Computed properties of Sr3SeO6 (R-3)

Sr3SeO6 was derived from Ba3SeO6 (R-3; itself a constructed crystal) by replacing Ba by Sr.

Our DFT code relaxed the cell in PBEsol, with our DFT code's soft PAW datasets, plane waves to 420 eV, Gaussian smearing of 0.02 eV. That geometry also served for the hybrid HSE06 (our DFT code). A copy was also relaxed with the machine-learned potential PET-OMat-S+D3(BJ) and r2SCAN (our DFT code).

Computing times, on virtual CPUs of a shared AMD EPYC server
Method | k-points | One run
PBEsol (our DFT code) | 5×5×5 | 13 s on 1 CPU
r2SCAN (our DFT code) | 5×5×5 | 20 s on 1 CPU
TM (VASP) | 5×5×5 | not given
HSE06 (our DFT code) | 3×3×3 | 27 s on 1 CPU
r2SCAN0 (our DFT code) | 3×3×3 | 43 s on 1 CPU
HSE06+BSE (VASP) | 5×5×5 | not given
PET-OMat-S+D3(BJ) | n/a | under 1 s on 1 CPU
One run is the wall time to compute the 10-atom cell from scratch, at fixed geometry with those k-points, plus any analysis of its bands, orbitals and charges, which differs between methods. The time of a method with +BSE in its name includes its semilocal bands and screening, but not the run whose gap it borrows.

{"space_group": "R-3 (No. 148, hexagonal axes)", "abc_angstrom": [5.873, 5.873, 13.741], "angles": [90, 90, 120], "sites": [["O", "18f", 0.2665, 0.3877, 0.0903], ["Se", "3b", 0, 0, 0.5], ["Sr", "3a", 0, 0, 0], ["Sr", "6c", 0, 0, 0.2581]]}

Sr has 6 O at 2.37 to 2.72 Å; Se has 6 O at 1.82 Å.

Property | Method and value
Band gap (eV) | PBEsol gives 2.84, HSE06 gives 4.72, r2SCAN gives 3.57
Formation energy (eV/atom) | PBEsol gives −2.197, r2SCAN gives −2.291
Volume per atom (Å³) | PBEsol gives 13.68, PET-OMat-S+D3(BJ) gives 14.01, r2SCAN gives 13.84
Mean static permittivity | PBEsol gives 15.2
Bulk modulus (GPa) | PBEsol gives 112, PET-OMat-S+D3(BJ) gives 109
Harmonic-mean electron mass (m_e) | PBEsol gives 0.543, r2SCAN gives 0.563
Harmonic-mean hole mass (m_e) | PBEsol gives 2.19
Mean electronic permittivity | PBEsol gives 3.90
Shear modulus (GPa) | PBEsol gives 35, PET-OMat-S+D3(BJ) gives 36

In PBEsol the gap is indirect; the valence edge is mainly O p; the conduction edge is mainly O p and Se s. Excitons were added by the Bethe-Salpeter equation (HSE06+BSE, in VASP), on r2SCAN bands moved rigidly to the gap of HSE06. In tests, such excitons' binding energies lay 10 to 90% above those of published calculations. The ions are held still. In a polar crystal their screening weakens the real binding, at times severalfold if it is well under 1 eV. The equation's k-mesh and limited bands can put its refractive index 5% off, or 10% near the absorption edge. HSE06's gap is often 1 to 3 eV too narrow in a wide-gap crystal, and about 1 eV in a thin film, which puts the excitons too low by as much, and an index up to 15% too high. In HSE06+BSE, the lowest direct exciton's binding energy is 1.53 eV and the mean refractive index at 589 nm is 1.96. The binding energy counts from the smallest direct gap, and that exciton is dark or weak.

At 0 K, PBEsol finds no imaginary vibration at the zone centre.